Relaxed structures from a DFT study of one NH3 molecule in amorphous SiO2 with one OH group to six Si (modelled as Si36O75H6)

They can include metastable forms, forms that only their symmetry keeps from distorting, and reference structures, such as a clean host or a free molecule. Many lattices were held, and may come from another functional. Learned potentials proposed many of the starting structures, and made any amorphous part.

A cell of the film with one added NH3 (9 H, 1 N, 75 O and 36 Si atoms), relaxed in r2SCAN+rVV10:
121
Lattice="11.6697 0.0801 -0.1627 0.0801 11.7104 -0.3259 -0.1618 -0.3244 12.2447" pbc="T T T"
O 9.604 11.625 -0.352
Si 8.131 2.803 -0.106
O 7.961 6.953 -0.133
O 2.019 2.775 -0.014
O 1.708 8.475 0.136
Si 1.945 4.367 0.217
Si 1.7 1.24 0.35
O 0.128 1.056 0.503
Si 5.338 2.6 0.524
O 9.542 2.478 0.622
O 4.854 1.041 0.667
Si 10.288 1.039 0.863
O 6.886 2.74 0.946
Si 8.258 7.107 1.442
O 4.489 3.514 1.524
O 2.449 0.806 1.726
O 9.681 6.373 1.748
Si 1.339 8.599 1.711
O 2.185 4.714 1.784
O 4.347 10.618 1.848
O 0.393 9.906 1.874
Si 4.02 0.472 1.959
O 8.423 8.622 2.035
O 0.576 7.22 2.118
O 7.008 6.396 2.219
O 10.285 0.715 2.446
Si 3.629 4.482 2.478
O 4.396 5.876 2.617
O 2.666 8.742 2.633
Si 10.924 6.8 2.719
O 5.274 8.338 2.667
H 0.285 10.347 2.726
Si 4.106 9.42 2.912
Si 5.647 6.803 2.997
O 4.562 1.29 3.228
Si 9.016 8.839 3.546
O 11.274 5.496 3.588
O 10.425 8.042 3.649
O 10.932 2.9 3.767
Si 10.614 1.323 3.906
O 3.469 3.701 3.878
O 9.199 10.368 3.975
Si 3.937 2.234 4.371
O 4.197 9.979 4.433
Si 10.691 4.316 4.5
O 5.875 6.631 4.595
O 8.009 8.153 4.586
O 0.24 0.454 4.675
O 9.1 4.515 4.844
O 9.368 1.13 4.925
O 2.66 1.486 4.963
Si 8.614 11.495 4.994
O 6.956 -0.066 5.07
H 6.454 0.76 5.091
O 5.194 2.381 5.367
Si 6.991 7.361 5.515
Si 1.502 0.64 5.678
O 2.142 10.876 5.75
O 11.522 4.342 5.894
Si 3.694 10.392 5.915
Si 8.322 4.741 6.262
O 7.737 6.232 6.38
O 7.129 3.679 6.488
O 6.333 8.425 6.514
O 8.905 11.067 6.538
Si 5.607 3.194 6.698
O 4.436 -0.054 6.855
O 4.577 4.43 6.851
O 1.136 1.5 6.987
O 3.886 9.156 6.955
O 9.433 4.609 7.422
Si 11.043 4.61 7.419
Si 5.142 8.348 7.597
O 10.483 1.077 7.82
O 2.445 5.739 7.842
O 11.099 10.221 7.758
Si 9.918 11.329 7.771
O 5.466 2.139 7.918
O 4.789 6.816 7.914
O 1.198 8.159 7.89
Si 4.02 5.413 8.005
O 11.547 6.014 7.998
H 8.819 2.449 8.171
Si 4.812 0.694 8.25
Si 0.193 1.769 8.266
O -0.051 3.342 8.507
Si 1.282 6.653 8.494
Si 0.702 9.492 8.673
O 1.938 10.539 8.72
H 8.241 3.686 9.046
O 5.726 8.928 8.976
O 5.897 -0.174 9.068
N 8.485 2.701 9.096
O 3.491 0.873 9.173
H 7.617 2.189 9.235
O 9.198 11.334 9.206
H 7.473 6.571 9.306
O 4.304 4.627 9.376
O 0.916 1.227 9.592
O 7.475 5.67 9.649
Si 2.166 0.213 9.814
Si 5.902 10.298 9.807
O 1.481 6.796 10.099
O 0.295 9.113 10.199
O 7.291 10.327 10.64
Si 8.438 11.469 10.624
O 4.603 10.374 10.746
Si 4.428 4.369 10.951
Si 0.63 7.792 11.089
O 7.649 1.215 11.152
H 11.527 4.194 11.172
Si 7.215 5.402 11.226
O 4.869 2.817 11.261
O 2.183 0.014 11.416
O 10.879 7.236 11.366
H 4.564 11.113 11.377
O 5.619 5.294 11.549
O 7.951 3.988 11.557
O 3.002 4.705 11.625
H 10.946 6.367 11.795
O 0.319 4.601 12.032

A cell of the film with one added NH3 (9 H, 1 N, 75 O and 36 Si atoms), relaxed in r2SCAN+rVV10:
121
Lattice="11.6697 0.0801 -0.1627 0.0801 11.7104 -0.3259 -0.1618 -0.3244 12.2447" pbc="T T T"
O 9.598 11.624 -0.354
Si 8.123 2.799 -0.097
O 7.955 6.952 -0.136
O 2.016 2.773 -0.014
O 1.716 8.453 0.128
Si 1.94 4.365 0.218
Si 1.694 1.238 0.346
O 0.121 1.058 0.497
Si 5.329 2.595 0.523
O 9.532 2.472 0.633
O 4.843 1.036 0.664
Si 10.284 1.035 0.862
O 6.876 2.728 0.952
Si 8.251 7.105 1.439
O 4.481 3.511 1.523
O 2.438 0.802 1.724
O 9.675 6.373 1.743
Si 1.34 8.589 1.7
O 2.179 4.711 1.785
O 0.395 9.899 1.848
O 4.338 10.615 1.845
Si 4.01 0.468 1.957
O 8.415 8.62 2.033
O 0.572 7.214 2.11
O 7.003 6.392 2.215
O 10.288 0.703 2.444
Si 3.623 4.478 2.478
O 4.39 5.872 2.617
O 2.66 8.736 2.63
Si 10.92 6.797 2.713
O 5.268 8.334 2.655
H 0.273 10.339 2.698
Si 4.1 9.415 2.908
Si 5.641 6.801 2.993
O 4.555 1.286 3.224
Si 9.012 8.837 3.543
O 11.27 5.493 3.581
O 10.424 8.042 3.642
O 10.933 2.894 3.753
Si 10.616 1.317 3.902
O 3.463 3.696 3.879
O 9.192 10.366 3.973
Si 3.934 2.23 4.37
O 4.197 9.969 4.43
Si 10.691 4.308 4.489
O 5.868 6.636 4.591
O 8.009 8.147 4.584
O 0.241 0.451 4.675
O 9.1 4.504 4.833
O 9.37 1.128 4.922
O 2.661 1.48 4.967
Si 8.612 11.495 4.992
O 6.955 -0.057 5.074
H 6.464 0.777 5.068
O 5.195 2.378 5.361
Si 6.99 7.356 5.511
Si 1.502 0.631 5.679
O 2.143 10.866 5.746
O 11.523 4.33 5.881
Si 3.695 10.383 5.913
Si 8.323 4.731 6.252
O 7.734 6.22 6.368
O 7.135 3.665 6.482
O 6.339 8.418 6.517
O 8.905 11.064 6.535
Si 5.611 3.187 6.693
O 4.586 4.427 6.849
O 4.434 -0.062 6.854
O 1.135 1.489 6.988
O 3.89 9.147 6.952
O 9.437 4.606 7.41
Si 11.046 4.606 7.405
Si 5.146 8.342 7.598
O 10.482 1.073 7.822
O 2.45 5.741 7.825
O 11.094 10.217 7.763
Si 9.914 11.327 7.771
O 5.466 2.133 7.914
O 4.794 6.811 7.917
O 1.199 8.161 7.882
Si 4.022 5.408 8.001
O 11.55 6.013 7.976
Si 4.81 0.69 8.248
H 8.821 2.469 8.164
Si 0.191 1.767 8.265
O -0.047 3.342 8.497
Si 1.284 6.652 8.478
Si 0.703 9.491 8.67
O 1.935 10.543 8.713
O 5.726 8.925 8.977
O 5.893 -0.177 9.069
N 8.503 2.709 9.096
H 8.227 3.687 9.054
O 3.489 0.874 9.17
O 9.187 11.331 9.204
H 7.657 2.169 9.257
H 7.504 6.563 9.309
O 4.292 4.621 9.374
O 0.915 1.23 9.593
O 7.471 5.661 9.649
Si 2.164 0.214 9.811
Si 5.896 10.295 9.808
O 1.48 6.785 10.084
O 0.307 9.108 10.197
O 7.281 10.33 10.646
Si 8.431 11.469 10.623
O 4.592 10.368 10.742
Si 4.421 4.366 10.948
O 7.648 1.219 11.149
Si 0.636 7.781 11.08
H 11.527 4.203 11.163
Si 7.209 5.398 11.227
O 4.865 2.815 11.261
O 2.179 0.013 11.413
O 10.881 7.232 11.355
H 4.548 11.106 11.371
O 5.612 5.292 11.544
O 7.941 3.985 11.568
O 2.997 4.703 11.625
H 10.944 6.366 11.791
O 0.314 4.6 12.033

A cell of the film with one added NH3 (9 H, 1 N, 75 O and 36 Si atoms), relaxed in r2SCAN+rVV10:
121
Lattice="11.6697 0.0801 -0.1627 0.0801 11.7104 -0.3259 -0.1618 -0.3244 12.2447" pbc="T T T"
O 9.593 11.735 -0.263
Si 8.24 2.882 -0.189
O 7.979 6.956 -0.15
O 2.094 2.808 0.024
O 1.666 8.528 0.143
Si 1.99 4.407 0.22
Si 1.735 1.289 0.428
Si 5.349 2.614 0.484
O 0.157 1.147 0.573
O 4.866 1.062 0.706
O 9.572 2.577 0.684
O 6.935 2.685 0.753
Si 10.317 1.137 0.933
Si 8.242 7.084 1.431
O 4.604 3.568 1.538
Si 1.337 8.605 1.728
O 2.49 0.865 1.809
O 2.231 4.749 1.783
O 9.676 6.382 1.773
O 0.402 9.917 1.925
O 4.377 10.627 1.899
Si 4.058 0.489 2.015
O 8.353 8.598 2.022
O 0.582 7.216 2.142
O 6.982 6.375 2.19
O 10.337 0.794 2.507
Si 3.666 4.488 2.483
O 2.686 8.736 2.626
O 4.406 5.883 2.719
Si 10.911 6.839 2.745
O 5.288 8.339 2.807
H 0.155 10.228 2.804
Si 4.105 9.427 2.967
Si 5.681 6.789 3.065
O 4.643 1.281 3.292
Si 8.975 8.861 3.508
O 10.427 8.145 3.593
O 11.203 5.581 3.704
O 10.879 2.98 3.839
O 3.428 3.659 3.839
O 9.059 10.43 3.791
Si 10.593 1.399 3.98
Si 3.938 2.235 4.396
O 4.156 10.029 4.478
Si 10.648 4.377 4.607
O 6.015 6.554 4.637
O 8.074 8.154 4.633
H 6.46 0.488 4.782
O 0.187 0.565 4.837
O 9.284 1.152 4.904
O 2.667 1.447 4.948
O 9.068 4.537 5.004
Si 8.635 11.453 4.978
O 6.958 -0.033 5.425
O 5.152 2.496 5.41
Si 7.072 7.348 5.577
Si 1.51 0.683 5.762
O 2.094 10.888 5.804
O 11.498 4.365 5.989
Si 3.655 10.441 5.966
Si 8.323 4.749 6.446
O 9.155 10.89 6.39
O 7.822 6.28 6.528
O 6.331 8.418 6.509
Si 5.526 3.299 6.747
O 7.08 3.739 6.655
O 4.335 0.04 6.898
O 4.536 4.575 6.85
O 3.922 9.228 7.014
O 1.308 1.576 7.093
H 8.195 1.714 7.167
Si 11.046 4.614 7.526
O 9.43 4.459 7.596
Si 5.184 8.417 7.639
O 10.573 1.261 7.809
O 2.403 5.891 7.832
O 11.167 10.519 7.764
O 1.063 8.263 7.884
N 8.185 1.15 8.016
O 5.322 2.253 7.97
Si 3.967 5.529 8.027
O 11.483 6.069 8.034
O 4.778 6.915 8.036
Si 9.751 -0.147 8.067
H 7.29 0.666 8.07
Si 4.7 0.793 8.29
Si 0.305 1.838 8.335
Si 1.206 6.767 8.488
O 0.1 3.425 8.618
Si 0.624 9.621 8.686
H 8.207 1.803 8.801
O 1.976 10.531 8.828
O 5.855 9.043 8.966
O 5.831 -0.067 9.069
O 3.442 0.932 9.28
H 7.542 6.687 9.275
O 9.364 11.2 9.28
O 4.228 4.669 9.36
O 7.504 5.774 9.581
O 0.904 1.232 9.696
Si 5.917 10.409 9.821
Si 2.148 0.21 9.917
O 1.43 6.889 10.093
O 0.203 9.186 10.209
O 4.604 10.388 10.743
O 7.267 10.578 10.694
Si 8.481 -0.161 10.941
O 8.021 1.427 10.877
Si 4.436 4.385 10.919
H 0.058 4.336 11.145
Si 7.268 5.442 11.142
Si 0.575 7.875 11.091
O 4.822 2.818 11.232
O 8.064 4.046 11.437
O 10.843 7.282 11.389
H 4.523 11.094 11.404
O 2.191 0.017 11.52
O 5.683 5.259 11.473
O 3.05 4.761 11.647
H 10.933 6.43 11.845
O 0.372 4.635 12.011

A cell of the film with one added NH3 (9 H, 1 N, 75 O and 36 Si atoms), relaxed in r2SCAN+rVV10:
121
Lattice="11.6697 0.0801 -0.1627 0.0801 11.7104 -0.3259 -0.1618 -0.3244 12.2447" pbc="T T T"
O 9.428 11.705 -0.417
O 7.665 7.121 -0.14
O 1.943 2.704 0.018
O 0.308 4.791 0.008
O 1.631 8.465 0.021
Si 1.599 1.158 0.305
Si 1.846 4.287 0.269
O 0.018 1.008 0.436
Si 5.373 2.584 0.404
H 11.306 4.405 0.372
O 6.958 2.496 0.495
O 9.514 2.572 0.496
O 4.743 1.073 0.627
Si 10.155 1.098 0.776
Si 8.152 7.161 1.394
O 9.625 6.463 1.54
O 4.722 3.523 1.553
Si 1.303 8.581 1.61
O 2.348 0.67 1.663
O 4.347 10.583 1.748
O 2.278 4.6 1.793
O 0.345 9.87 1.818
Si 3.942 0.433 1.898
O 0.539 7.197 2.023
O 8.32 8.645 2.057
O 7.02 6.36 2.262
O 10.139 0.77 2.357
Si 3.735 4.411 2.467
O 2.65 8.718 2.504
Si 10.849 6.801 2.577
O 5.263 8.296 2.594
H 0.394 10.42 2.613
O 4.404 5.845 2.668
Si 4.095 9.383 2.807
Si 5.649 6.787 3.015
O 4.39 1.186 3.238
O 11.11 5.437 3.39
Si 8.984 8.832 3.537
O 10.377 8.001 3.564
O 10.971 2.872 3.713
Si 10.635 1.293 3.795
O 3.496 3.644 3.862
O 9.216 10.357 3.95
O 4.19 9.925 4.338
O 0.317 0.376 4.369
Si 3.883 2.176 4.393
Si 10.633 4.291 4.403
O 5.873 6.677 4.619
O 8.036 8.163 4.644
O 9.05 4.396 4.817
O 7.009 0.015 4.908
O 9.499 1.093 4.932
Si 8.637 11.511 4.935
H 6.474 0.805 5.07
O 2.596 1.552 5.116
O 5.188 2.319 5.335
Si 7.027 7.331 5.549
Si 1.425 0.538 5.554
O 2.128 10.802 5.622
O 11.479 4.442 5.779
Si 3.687 10.343 5.817
Si 8.302 4.634 6.253
O 7.776 6.15 6.347
O 7.093 3.607 6.518
O 8.841 11.089 6.491
O 6.393 8.355 6.608
Si 5.558 3.148 6.674
O 4.393 -0.078 6.752
O 0.711 1.21 6.82
O 4.539 4.397 6.799
O 3.909 9.125 6.875
Si 11.024 4.56 7.327
O 9.41 4.414 7.417
Si 5.12 8.31 7.595
O 11.094 10.326 7.636
O 2.367 5.76 7.652
O 1.055 8.141 7.737
Si 9.799 11.295 7.771
O 5.393 2.102 7.893
Si 3.922 5.392 7.917
O 4.725 6.782 7.884
O 11.478 5.954 7.967
O 10.201 1.147 8.107
Si 4.738 0.651 8.169
Si 0.031 1.666 8.193
O 0 3.268 8.33
Si 1.212 6.646 8.359
Si 0.625 9.476 8.558
O 5.872 11.455 8.648
O 1.913 10.456 8.655
O 5.633 8.879 9.015
O 3.404 0.831 9.074
O 9.074 10.978 9.162
O 4.077 4.606 9.306
H 7.123 6.694 9.259
H 9.037 3.384 9.438
O 0.847 1.145 9.47
O 7.242 5.814 9.635
Si 2.101 0.148 9.734
Si 5.761 10.294 9.787
O 1.494 6.826 9.95
O 0.181 9.066 10.069
H 10.186 2.503 10.204
N 9.468 3.212 10.351
H 9.951 4.076 10.611
O 7.841 1.339 10.652
O 4.422 10.4 10.665
O 7.08 10.467 10.702
Si 8.244 -0.224 10.832
Si 4.197 4.409 10.892
Si 0.59 7.76 10.957
O 4.688 2.887 11.229
Si 6.913 5.574 11.206
O 10.884 7.096 11.208
O 2.069 -0.022 11.337
H 4.407 11.119 11.319
O 2.733 4.691 11.533
O 5.302 5.453 11.467
O 7.617 4.191 11.619
Si 8.087 2.611 11.716
H 11.014 6.252 11.674

A cell of the film with one added NH3 (9 H, 1 N, 75 O and 36 Si atoms), relaxed in r2SCAN+rVV10:
121
Lattice="11.6697 0.0801 -0.1627 0.0801 11.7104 -0.3259 -0.1618 -0.3244 12.2447" pbc="T T T"
O 9.576 11.624 -0.365
Si 8.105 2.804 -0.127
O 7.927 6.963 -0.141
O 1.993 2.771 -0.017
O 1.702 8.467 0.116
Si 1.917 4.362 0.218
Si 1.677 1.234 0.341
O 0.105 1.05 0.492
Si 5.318 2.601 0.515
O 9.522 2.479 0.592
O 4.829 1.043 0.655
Si 10.262 1.04 0.845
O 6.866 2.735 0.935
Si 8.231 7.109 1.434
O 4.471 3.514 1.519
O 2.427 0.8 1.717
O 9.659 6.382 1.73
Si 1.328 8.593 1.689
O 2.166 4.707 1.785
O 0.382 9.901 1.846
O 4.33 10.616 1.834
Si 3.999 0.469 1.948
O 8.387 8.622 2.034
O 0.563 7.214 2.095
O 6.987 6.388 2.212
O 10.254 0.72 2.43
Si 3.611 4.478 2.476
O 4.374 5.874 2.618
O 2.65 8.737 2.617
Si 10.906 6.805 2.696
O 5.257 8.335 2.651
H 0.254 10.326 2.703
Si 4.089 9.416 2.897
Si 5.628 6.801 2.99
O 4.542 1.286 3.217
Si 8.997 8.836 3.539
O 11.247 5.5 3.568
O 10.418 8.058 3.619
O 10.911 2.901 3.75
Si 10.592 1.323 3.889
O 3.455 3.695 3.876
O 9.163 10.367 3.967
Si 3.92 2.226 4.364
O 4.182 9.974 4.418
Si 10.67 4.319 4.482
O 5.857 6.639 4.588
O 8.016 8.128 4.59
O 0.22 0.452 4.652
O 9.079 4.514 4.832
O 9.35 1.129 4.913
O 2.642 1.478 4.953
Si 8.591 11.498 4.987
O 6.932 -0.055 5.08
H 6.434 0.774 5.084
O 5.178 2.369 5.36
Si 6.98 7.353 5.512
Si 1.48 0.627 5.659
O 2.12 10.861 5.726
O 11.507 4.346 5.871
Si 3.674 10.384 5.899
Si 8.305 4.728 6.254
O 7.706 6.214 6.381
O 7.121 3.656 6.485
O 6.328 8.424 6.509
O 8.891 11.067 6.529
Si 5.596 3.179 6.692
O 4.405 -0.058 6.844
O 4.566 4.415 6.847
O 3.873 9.148 6.938
O 1.109 1.479 6.971
O 9.424 4.602 7.407
Si 11.034 4.61 7.398
Si 5.129 8.341 7.583
O 10.455 1.085 7.824
O 2.433 5.744 7.813
O 11.083 10.229 7.751
Si 9.897 11.331 7.765
O 5.458 2.124 7.913
O 4.782 6.805 7.891
O 1.179 8.162 7.87
Si 4.004 5.407 7.991
O 11.533 6.015 7.977
Si 4.793 0.683 8.24
Si 0.176 1.765 8.252
H 8.868 2.444 8.255
O -0.058 3.341 8.482
Si 1.269 6.655 8.471
Si 0.687 9.493 8.66
O 1.923 10.539 8.707
O 5.876 -0.196 9.049
H 8.279 3.73 9.048
O 5.698 8.911 8.974
N 8.488 2.741 9.148
O 3.477 0.871 9.168
H 7.597 2.26 9.248
O 9.17 11.336 9.197
H 7.397 6.567 9.29
O 4.27 4.631 9.371
O 0.902 1.226 9.578
O 7.442 5.671 9.644
Si 2.15 0.211 9.805
Si 5.879 10.284 9.797
O 1.475 6.795 10.075
O 0.283 9.11 10.185
O 7.267 10.317 10.628
Si 8.407 11.466 10.613
O 4.581 10.371 10.737
Si 4.395 4.375 10.946
O 7.61 1.207 11.143
Si 0.623 7.786 11.07
H 11.459 4.14 11.241
Si 7.179 5.41 11.222
O 4.845 2.825 11.255
O 10.876 7.224 11.347
O 2.161 0.012 11.406
H 4.546 11.112 11.365
O 5.582 5.307 11.543
O 7.913 3.999 11.563
O 2.969 4.706 11.622
H 10.949 6.349 11.764
O 0.288 4.592 12.039

A cell of the film (6 H, 75 O and 36 Si atoms), relaxed in r2SCAN+rVV10:
117
Lattice="11.6697 0.0801 -0.1627 0.0801 11.7104 -0.3259 -0.1618 -0.3244 12.2447" pbc="T T T"
O 9.522 11.685 -0.404
O 1.996 2.778 -0.059
O 7.962 6.903 -0.139
O 1.612 8.518 0.129
Si 1.949 4.37 0.188
Si 1.673 1.238 0.287
O 0.099 1.032 0.403
O 9.558 2.542 0.483
Si 5.33 2.56 0.462
O 4.829 1.025 0.716
O 6.926 2.637 0.654
Si 10.258 1.091 0.775
Si 8.257 7.053 1.436
O 4.61 3.506 1.543
O 2.388 0.785 1.674
Si 1.298 8.584 1.721
O 2.227 4.675 1.752
O 9.677 6.317 1.759
O 4.296 10.592 1.826
Si 3.949 0.45 1.972
O 8.422 8.571 2.019
O 0.356 9.879 1.967
O 0.55 7.187 2.109
O 7.003 6.359 2.215
O 10.253 0.808 2.365
Si 3.665 4.449 2.457
O 4.399 5.855 2.635
O 2.655 8.693 2.604
Si 10.912 6.76 2.737
O 5.27 8.312 2.663
H 0.384 10.382 2.792
Si 4.088 9.385 2.89
Si 5.653 6.78 3.006
O 4.37 1.207 3.318
Si 9.011 8.814 3.527
O 11.262 5.482 3.644
O 10.41 8.005 3.658
Si 10.673 1.319 3.836
O 11.004 2.898 3.796
O 3.424 3.68 3.849
O 9.206 10.354 3.909
Si 3.856 2.242 4.435
O 4.179 9.944 4.412
O 0.336 0.41 4.482
Si 10.703 4.288 4.557
O 5.902 6.603 4.6
O 8 8.165 4.589
O 7.011 -0.001 4.92
O 9.486 1.086 4.913
O 9.11 4.429 4.912
Si 8.646 11.493 4.922
H 6.483 0.788 5.11
O 2.593 1.635 5.211
O 5.174 2.425 5.347
Si 7.022 7.326 5.523
Si 1.431 0.62 5.672
O 2.158 10.892 5.738
Si 3.71 10.4 5.89
O 11.505 4.33 5.968
Si 8.322 4.682 6.325
O 7.802 6.205 6.371
O 7.092 3.669 6.54
O 6.348 8.367 6.535
O 8.876 11.045 6.47
Si 5.556 3.229 6.694
O 4.473 -0.038 6.785
O 4.548 4.49 6.823
O 0.724 1.309 6.936
O 3.92 9.195 6.963
O 9.385 4.471 7.52
Si 10.994 4.544 7.492
Si 5.157 8.364 7.616
O 11.106 10.31 7.684
O 2.395 5.751 7.845
O 1.071 8.124 7.85
Si 9.803 11.275 7.771
O 5.375 2.179 7.91
Si 3.976 5.443 7.999
O 4.726 6.86 7.97
O 10.173 1.127 8.114
O 11.491 5.945 8.087
Si 4.742 0.724 8.203
Si -0.016 1.68 8.315
Si 1.215 6.641 8.502
O -0.084 3.271 8.567
Si 0.635 9.479 8.632
O 1.928 10.452 8.713
O 3.36 0.877 9.038
O 5.79 8.968 8.972
O 5.774 -0.132 9.088
O 9.049 10.97 9.157
O 4.269 4.617 9.344
H 7.383 6.796 9.347
O 0.798 1.093 9.564
O 7.404 5.859 9.578
Si 2.107 0.16 9.756
Si 5.802 10.342 9.822
O 1.441 6.838 10.098
O 0.186 9.114 10.153
O 7.93 1.365 10.739
O 4.447 10.284 10.682
O 7.099 10.539 10.77
Si 8.312 -0.225 10.864
Si 4.411 4.338 10.91
Si 7.22 5.427 11.122
Si 0.554 7.818 11.074
O 4.757 2.763 11.22
O 8.013 4.012 11.308
H -0.094 4.238 11.255
O 10.811 7.24 11.347
O 2.192 0.026 11.364
H 4.32 10.971 11.351
O 5.646 5.207 11.5
O 3.006 4.718 11.604
H 10.886 6.404 11.835
Si 8.03 2.511 11.897
O 0.33 4.634 12.029

A cell of the film with one added NH3 (9 H, 1 N, 75 O and 36 Si atoms), relaxed in r2SCAN+rVV10:
121
Lattice="12.0737 -0.1073 0.0112 -0.1102 12.2191 0.2477 0.0128 0.2441 11.6212" pbc="T T T"
O 10.525 4.113 0.239
O 5.636 4.185 0.189
Si 4.063 4.499 0.17
Si 11.994 3.468 0.321
Si 11.22 7.571 0.645
O 5.135 8.602 0.622
O 11.856 1.916 0.697
O 7.618 2.514 0.693
O 2.594 9.239 0.815
Si 7.298 0.942 0.914
Si 7.096 4.029 0.855
O 7.735 8.379 0.915
O 5.697 0.693 0.969
O 10.339 8.793 1.226
O 0.795 4.34 1.468
O 3.447 4.239 1.641
Si 4.003 9.187 1.6
H 0.093 5.968 1.825
O 10.252 12.146 1.847
O 3.222 0.657 1.858
O 11.813 6.765 1.932
Si 8.888 8.756 1.945
Si 4.695 0.017 2.042
Si 11.44 1.048 1.999
O 4.492 10.647 2.085
O 7.949 0.512 2.362
O 7.044 4.489 2.398
O 0.674 0.388 2.514
Si 2.071 4.063 2.47
O 8.529 10.211 2.519
Si 9.061 11.688 2.84
O 3.773 8.239 2.89
Si 2.095 0.98 2.967
O 10.828 2.036 3.134
O 1.968 2.592 3.103
O 8.913 7.648 3.126
H 0.738 7.815 3.097
O 5.246 0.369 3.513
O 1.971 5.162 3.625
O 1.187 8.41 3.73
Si 7.277 3.948 3.904
O 8.802 3.451 4.037
Si 2.74 8.3 4.147
O 6.272 2.723 4.159
O 9.662 11.662 4.35
O 2.453 0.31 4.375
Si 10.217 2.791 4.418
Si 9.482 7.638 4.64
Si 5.682 1.349 4.718
O 11.226 3.988 4.831
O 10.683 6.568 4.777
O 6.974 5.128 4.949
O 10.054 9.11 4.987
O 3.058 9.622 5.016
O 3.008 7.009 5.099
Si 2.269 5.577 5.173
Si 9.575 10.554 5.532
O 6.789 0.573 5.62
O 4.36 1.651 5.605
O 5.526 10.407 5.629
O 10.035 1.817 5.699
Si 11.338 5.377 5.65
O 8.295 7.282 5.667
Si 3.08 0.668 5.817
O 3.217 4.526 5.927
O 0.831 5.736 5.918
H 0.204 8.518 5.98
O 8.034 10.489 5.99
Si 7.247 6.154 6.163
Si 4.029 10.117 6.191
Si 6.679 11.257 6.375
O 1.957 1.473 6.626
O 5.855 6.841 6.595
H 2.897 3.977 6.655
O 10.447 10.889 6.846
O 3.51 11.536 6.767
N 0.299 8.495 6.997
O 10.568 5.321 7.074
H 0.907 7.71 7.224
Si 10.161 1.922 7.315
O 4.208 8.942 7.289
O 7.927 5.376 7.42
H 11.454 8.168 7.39
H 0.823 9.902 7.473
O 11.724 2.184 7.664
Si 5.325 7.853 7.743
O 1.177 10.814 7.792
O 9.284 3.164 7.859
O 9.587 0.588 8.024
Si 1.188 1.913 7.962
Si 9.326 4.774 7.963
O 6.509 11.215 8.005
O 6.674 8.633 8.225
O 1.989 3.25 8.44
Si 9.966 11.257 8.366
O 4.561 6.977 8.86
Si 7.178 10.019 8.889
O 8.783 10.257 8.853
O 1.244 0.747 9.069
Si 0.738 11.384 9.21
O 2.264 5.757 9.277
O 11.191 11.113 9.395
O 9.567 5.208 9.493
Si 2.06 4.211 9.73
Si 3.324 6.859 9.874
O 2.62 8.29 10.071
O 0.655 4.03 10.512
O 6.721 9.988 10.461
O 1.463 10.663 10.456
O 6.614 7.344 10.611
O 3.297 3.8 10.708
H 7.077 6.579 10.99
Si 9.623 5.435 11.079
Si 1.769 9.227 11.087
O 7.961 0.337 11.326
O 3.798 6.274 11.323
H 7.393 11.763 11.252
O 10.244 6.894 11.363
O 0.371 8.461 11.357
Si 6.55 8.695 11.476
O 8.113 5.281 11.674

A cell of the film with one added NH3 (9 H, 1 N, 75 O and 36 Si atoms), relaxed in r2SCAN+rVV10:
121
Lattice="12.0737 -0.1073 0.0112 -0.1102 12.2191 0.2477 0.0128 0.2441 11.6212" pbc="T T T"
O 10.546 4.146 0.22
Si 4.069 4.515 0.223
Si 12.003 3.481 0.309
O 5.643 4.227 0.259
O 5.09 8.555 0.524
O 7.596 2.514 0.634
O 11.834 1.933 0.695
Si 11.18 7.604 0.662
O 2.554 9.17 0.837
Si 7.253 0.95 0.871
Si 7.122 4.034 0.867
O 7.691 8.457 0.888
O 5.649 0.714 0.954
O 10.298 8.81 1.274
O 0.807 4.35 1.451
Si 4.005 9.141 1.548
O 10.326 -0.043 1.617
O 3.454 4.281 1.697
H 0.084 6.002 1.824
O 3.197 0.626 1.867
O 11.826 6.806 1.929
Si 11.401 1.086 2.001
Si 8.824 8.784 1.953
O 4.481 10.62 1.99
O 7.895 0.541 2.322
Si 4.565 12.199 2.261
O 7.16 4.466 2.418
O 0.645 0.424 2.522
Si 2.059 4.092 2.486
O 8.494 10.241 2.532
O 3.855 8.187 2.845
Si 9.001 11.727 2.853
Si 2.083 1.004 2.965
O 10.82 2.086 3.138
O 1.969 2.609 3.099
O 8.789 7.643 3.098
H 0.812 7.86 3.086
O 5.223 0.262 3.502
O 1.908 5.185 3.636
O 1.29 8.476 3.678
H 11.867 10.666 3.835
Si 7.279 3.884 3.922
O 6.273 2.635 4.022
Si 2.839 8.289 4.112
O 8.798 3.42 4.185
O 2.405 0.326 4.387
O 9.568 11.756 4.354
Si 10.25 2.793 4.473
Si 9.357 7.596 4.616
Si 5.719 1.278 4.661
O 10.546 6.506 4.705
O 11.262 3.991 4.878
O 3.217 9.624 4.937
N 11.793 10.654 4.855
O 6.856 5.004 4.992
O 9.939 9.034 4.979
O 3.046 6.999 5.068
H 0.236 9.921 5.117
Si 2.198 5.628 5.179
H 0.261 11.569 5.158
Si 9.877 10.581 5.492
O 6.855 0.56 5.559
O 4.407 1.617 5.561
Si 11.293 5.427 5.635
O 8.174 7.194 5.624
O 5.69 10.379 5.63
O 10.161 1.778 5.732
Si 3.131 0.649 5.803
O 3.038 4.493 5.939
O 0.761 5.922 5.876
Si 4.173 10.103 6.14
O 8.286 10.591 6.087
Si 7.18 6.054 6.176
Si 6.865 11.251 6.349
O 2.009 1.4 6.665
O 5.809 6.748 6.655
O 3.55 11.49 6.709
H 2.779 4.129 6.796
O 10.567 10.804 6.995
O 10.547 5.357 7.068
O 4.269 8.935 7.249
H 0.243 10.55 7.331
Si 10.226 1.899 7.351
O 7.908 5.297 7.418
O 11.788 2.132 7.729
Si 5.355 7.842 7.756
O 1.067 10.71 7.829
O 9.361 3.155 7.873
O 9.61 0.572 8.037
Si 1.259 1.877 7.999
Si 9.335 4.768 7.962
O 6.582 11.226 7.973
O 6.719 8.623 8.189
O 2.069 3.207 8.471
Si 9.965 11.241 8.45
O 4.581 7.036 8.915
Si 7.194 10.017 8.869
O 8.798 10.25 8.959
O 1.326 0.711 9.107
O 2.33 5.703 9.268
Si 0.734 11.376 9.275
O 9.564 5.223 9.489
O 11.196 11.167 9.5
Si 2.107 4.177 9.761
Si 3.328 6.845 9.887
O 2.556 8.236 10.082
O 6.657 9.991 10.414
O 1.539 10.644 10.446
O 0.679 4.005 10.502
O 6.682 7.342 10.574
O 3.314 3.782 10.781
H 7.118 6.581 10.991
Si 9.623 5.458 11.07
Si 1.744 9.194 11.095
H 7.328 11.755 11.22
O 7.9 0.328 11.289
O 3.791 6.275 11.345
O 10.212 6.923 11.38
O 0.299 8.531 11.352
Si 6.533 8.696 11.422
O 8.12 5.286 11.67
